Relaxed surfaces of Hg3BiSeS3Br (P63mc)

Miller indices refer to the conventional cell with roughly a = 7.8 Å, c = 9.2 Å. A slab's termination, or an adsorbate's site, needn't be the most stable one. Unless it was free, the lattice is the bulk crystal's, which may come from another functional.

A (0001) slab (4 Bi, 4 Br, 12 Hg, 12 S and 4 Se atoms), relaxed in r2SCAN+rVV10 with the first 18 atoms held:
36
Lattice="7.756 0 0 -3.878 6.7169 0 0 0 31.2565" pbc="T T F"
S 1.781 1.028 11.815
S 5.975 1.028 11.815
S 3.878 4.66 11.815
Hg -1.901 3.38 12.757
Hg 1.901 3.38 12.757
Hg 0 6.674 12.757
Bi 0 0 13.369
Se 0 4.478 14.113
Br 3.878 2.239 14.857
S 0 2.057 16.4
S -2.097 5.689 16.4
S 2.097 5.689 16.4
Hg 3.878 0.043 17.342
Hg 1.977 3.337 17.342
Hg 5.779 3.337 17.342
Bi 0 0 17.954
Se 3.878 2.239 18.698
Br 0 4.478 19.442
S 0 2.083 7.183
S -2.074 5.675 7.183
S 2.074 5.675 7.183
Hg -1.919 3.37 8.202
Hg 1.919 3.37 8.202
Hg 0 6.694 8.202
Bi 0 0 8.694
Se 3.878 2.239 9.43
Br 0 4.478 10.281
S 1.808 1.044 20.924
S 5.948 1.044 20.924
S 3.878 4.629 20.924
Hg -1.91 3.375 22.01
Hg 1.91 3.375 22.01
Hg 0 6.684 22.01
Bi 0 0 22.382
Se 0 4.478 23.374
Br 3.878 2.239 23.944

A (11-20) slab (6 Bi, 6 Br, 18 Hg, 18 S and 6 Se atoms), relaxed in r2SCAN+rVV10 with the first 26 atoms held:
54
Lattice="9.1699 0 0 0 13.4339 0 0 0 26.0189" pbc="T T F"
S 8.227 5.689 10.912
S 3.642 7.745 10.912
Hg 0 3.337 11.033
Hg 4.585 10.097 11.033
Hg 4.585 3.38 11.108
Hg 0 10.054 11.108
S 3.642 1.028 11.228
S 8.227 12.406 11.228
Bi 0.612 0 13.009
Bi 5.197 0 13.009
S 8.227 2.057 13.009
Br 2.099 4.478 13.009
Se 5.94 4.478 13.009
Hg 4.585 6.674 13.009
Hg 0 6.76 13.009
Se 1.355 8.956 13.009
Br 6.684 8.956 13.009
S 3.642 11.377 13.009
S 3.642 1.028 14.79
S 8.227 12.406 14.79
Hg 4.585 3.38 14.911
Hg 0 10.054 14.911
Hg 0 3.337 14.986
Hg 4.585 10.097 14.986
S 8.227 5.689 15.106
S 3.642 7.745 15.106
S 8.043 5.92 7.192
S 3.458 7.514 7.192
Hg 8.771 3.783 7.812
Hg 4.186 9.651 7.812
Br 6.681 1.641 8.551
Br 2.096 11.793 8.551
Se 1.32 2.333 8.946
Se 5.905 11.101 8.946
S 3.798 4.44 9.03
Bi 5.092 6.571 8.999
Bi 0.507 6.863 8.999
S 8.383 8.994 9.03
Hg 9.147 0.263 9.396
Hg 4.562 13.17 9.396
Hg 9.147 0.263 16.623
Hg 4.562 13.17 16.623
S 3.798 4.44 16.989
Bi 5.092 6.571 17.02
Bi 0.507 6.863 17.02
S 8.383 8.994 16.989
Se 1.32 2.333 17.073
Se 5.905 11.101 17.073
Br 6.681 1.641 17.467
Br 2.096 11.793 17.467
Hg 8.771 3.783 18.206
Hg 4.186 9.651 18.206
S 8.043 5.92 18.827
S 3.458 7.514 18.827

A (0001) slab (8 Bi, 8 Br, 24 Hg, 24 S and 8 Se atoms), relaxed in r2SCAN+rVV10 with the first 38 atoms held:
72
Lattice="7.756 0 0 0 13.4339 0 0 0 32.7998" pbc="T T F"
Br 3.878 2.239 11.815
Br 0 8.956 11.815
S 0 2.057 13.358
S 2.097 5.689 13.358
S 5.659 5.689 13.358
S 3.878 8.773 13.358
S 1.781 12.406 13.358
S 5.975 12.406 13.358
Hg 3.878 0.043 14.301
Hg 1.977 3.337 14.301
Hg 5.779 3.337 14.301
Hg 0 6.76 14.301
Hg 1.901 10.054 14.301
Hg 5.855 10.054 14.301
Bi 0 0 14.913
Bi 3.878 6.717 14.913
Se 3.878 2.239 15.656
Se 0 8.956 15.656
Br 0 4.478 16.4
Br 3.878 11.195 16.4
S 1.781 1.028 17.943
S 5.975 1.028 17.943
S 3.878 4.66 17.943
S 2.097 7.745 17.943
S 5.659 7.745 17.943
S 0 11.377 17.943
Hg 1.901 3.38 18.886
Hg 5.855 3.38 18.886
Hg 0 6.674 18.886
Hg 1.977 10.097 18.886
Hg 5.779 10.097 18.886
Hg 3.878 13.39 18.886
Bi 0 0 19.498
Bi 3.878 6.717 19.498
Se 0 4.478 20.241
Se 3.878 11.195 20.241
Br 3.878 2.239 20.985
Br 0 8.956 20.985
Br 3.878 11.216 7.286
S 0 11.354 8.54
S 1.801 1.083 8.623
S 5.955 1.083 8.623
S 2.055 7.744 8.621
S 5.701 7.744 8.621
S 3.878 4.622 8.71
Hg 2.039 10.155 9.405
Hg 5.717 10.155 9.405
Hg 3.878 13.277 9.376
Hg 1.953 3.329 9.72
Hg 5.803 3.329 9.72
Hg 0 6.81 9.735
Bi 3.878 6.765 10.116
Bi 0 13.4 10.06
Se 0 4.506 10.942
Se 3.878 11.187 10.966
S 0 2.098 22.543
S 2.067 5.68 22.542
S 5.69 5.68 22.542
S 3.878 8.777 22.585
S 1.804 12.395 22.587
S 5.953 12.395 22.587
Hg 3.878 0.288 23.228
Hg 1.772 9.963 23.298
Hg 5.984 9.963 23.298
Hg 1.955 3.368 23.601
Hg 5.801 3.368 23.601
Hg 0 6.675 23.672
Bi 0 0.046 24.033
Bi 3.878 6.66 24.029
Se 3.878 2.252 24.948
Se 0 8.958 24.929
Br 0 4.483 25.624

A (10-13) slab (8 Bi, 8 Br, 24 Hg, 24 S and 8 Se atoms), relaxed in r2SCAN+rVV10 with the first 36 atoms held:
72
Lattice="7.756 0 0 3.878 22.1391 0 0 0 28.8202" pbc="T T F"
Bi 3.878 13.963 11.853
Br 7.756 16.617 12.279
S 5.975 20.396 12.255
S 9.537 20.396 12.255
Br 3.878 4.529 12.743
Hg 1.901 10.673 12.678
Hg 5.855 10.673 12.678
Hg 3.878 21.762 12.669
S 1.781 8.142 12.794
S 5.975 8.142 12.794
Se 7.756 2.183 12.993
Bi 7.756 21.976 13.244
Se 7.756 12.233 13.457
S 3.878 17.09 13.759
S 7.756 5.334 14.072
Hg 3.878 7.557 14.096
Hg 5.855 18.646 14.087
Hg 9.657 18.646 14.087
Bi 7.756 7.85 14.635
S 5.659 14.283 15.037
S 9.853 14.283 15.037
Br 3.878 10.504 15.061
Hg 1.977 4.559 15.46
Hg 5.779 4.559 15.46
Hg 7.756 15.648 15.451
Br 3.878 20.554 15.525
S 2.097 2.028 15.576
S 5.659 2.028 15.576
Se 7.756 18.208 15.775
Bi 3.878 15.862 16.026
Se 3.878 6.12 16.239
S 7.756 10.977 16.542
Hg 7.756 1.443 16.878
Hg 5.779 12.532 16.869
Hg 9.733 12.532 16.869
S 7.756 21.359 16.854
S 6.044 21.099 8.122
S 9.469 21.099 8.122
S 7.756 17.386 8.263
Hg 3.879 20.321 8.745
Bi 7.757 19.812 9.407
Hg 5.847 16.733 9.718
Hg 9.666 16.734 9.718
S 5.665 14.194 10.028
S 9.847 14.194 10.028
Se 3.879 18.17 10.521
S 3.878 1.127 10.814
S 3.878 11.427 11.314
Hg 7.756 13.772 11.343
Hg 2.117 2.527 11.734
Hg 5.64 2.527 11.734
Bi 3.878 1.805 17.504
Br 7.756 4.421 17.737
S 1.805 8.139 17.821
S 5.952 8.139 17.821
Br 7.756 14.446 18.208
Hg 3.878 9.572 18.303
Hg 5.928 20.688 18.419
Hg 9.585 20.689 18.417
Se 3.878 12.137 18.609
Bi 7.756 9.684 18.731
S 3.878 4.892 19.15
Se 3.878 21.967 19.064
Br 7.757 19.084 19.644
Hg 1.928 6.451 19.763
Hg 5.828 6.451 19.763
S 2.076 1.875 20.231
S 5.68 1.876 20.231
Hg 7.756 3.301 20.488
Br 3.878 8.225 21.068
Bi 3.878 3.347 21.188
Se 7.756 5.783 21.361

A (11-23) slab (10 Bi, 10 Br, 30 Hg, 30 S and 10 Se atoms), relaxed in r2SCAN+rVV10 with the first 41 atoms held:
90
Lattice="13.4339 0 0 6.7169 14.8135 0 0 0 28.754" pbc="T T F"
S 14.462 9.371 11.836
S 2.057 1.84 11.933
Br 11.195 6.768 11.922
S 7.745 9.122 12.031
Bi 13.434 11.731 11.954
Se 17.912 12.192 12.538
Hg 6.76 2.423 12.674
Hg 10.097 9.8 12.697
Hg 16.814 9.859 12.65
S 12.406 0.441 13.036
S 4.66 7.724 13.134
Br 8.956 12.652 13.122
S 5.689 0.193 13.231
Bi 13.434 2.802 13.154
Se 8.956 3.262 13.738
Hg 3.337 0.871 13.897
Hg 10.054 0.93 13.851
Hg 13.39 8.307 13.874
S 7.745 6.325 14.236
Br 4.478 3.723 14.322
S 15.49 13.608 14.334
S 14.462 6.077 14.432
Bi 6.717 8.686 14.354
Se 11.195 9.146 14.938
Hg 3.38 6.755 15.097
Hg 10.097 6.814 15.051
Hg 6.76 14.191 15.074
S 12.406 12.209 15.437
S 11.377 4.678 15.534
Br 15.673 9.606 15.522
S 5.689 11.961 15.632
Bi 13.434 14.57 15.555
Se 2.239 0.217 16.139
Hg 6.674 5.261 16.275
Hg 16.771 12.639 16.298
Hg 10.054 12.698 16.251
S 14.462 3.279 16.637
Br 11.195 0.677 16.723
S 8.773 10.562 16.735
S 7.745 3.031 16.832
Bi 13.434 5.64 16.755
S 0.822 0.926 7.249
S 17.905 13.835 8.162
Hg 2.852 0.8 8.341
S 5.881 6.919 8.52
S 8.963 4.96 9.329
S 7.741 12.483 9.409
Bi 19.843 14.799 9.377
Hg 3.856 6.698 9.605
Hg 13.484 14.251 9.602
S 14.587 12.102 9.655
Se 4.534 0.471 10.114
Hg 17.028 12.968 10.239
Hg 9.994 12.933 10.393
S 5.756 3.615 10.647
Bi 7.07 5.946 10.606
Br 8.844 0.88 10.71
S 11.355 10.828 10.744
S 12.267 3.174 10.865
Hg 13.278 5.392 10.852
Se 15.599 6.262 11.349
Hg 9.717 3.923 11.372
Hg 6.74 11.438 11.459
Hg 3.492 3.943 11.606
Se 4.483 6.021 17.348
Hg 3.481 3.624 17.441
Hg 10.051 3.856 17.514
Hg 13.543 11.248 17.519
S 4.579 1.418 17.683
S 5.714 9.096 17.786
Bi 6.692 11.451 17.881
S 12.413 8.998 18.032
Br 8.856 6.55 18.075
Hg 16.651 9.424 18.563
Se 15.829 11.885 18.604
Hg 10.214 10.023 18.821
Hg 13.444 2.873 18.929
S 15.543 7.246 18.883
Bi 6.481 2.292 18.985
S 14.311 14.798 18.984
Br 11.206 12.583 19.106
Hg 9.679 1.062 19.218
Se 11.075 3.043 19.844
Hg 6.722 8.743 20.078
Bi 13.687 8.256 20.17
Br 2.207 3.241 20.27
S 12.442 6.021 20.282
Hg 10.405 7.205 20.436
Se 9.012 9.196 21.068
Br 4.526 9.064 21.437
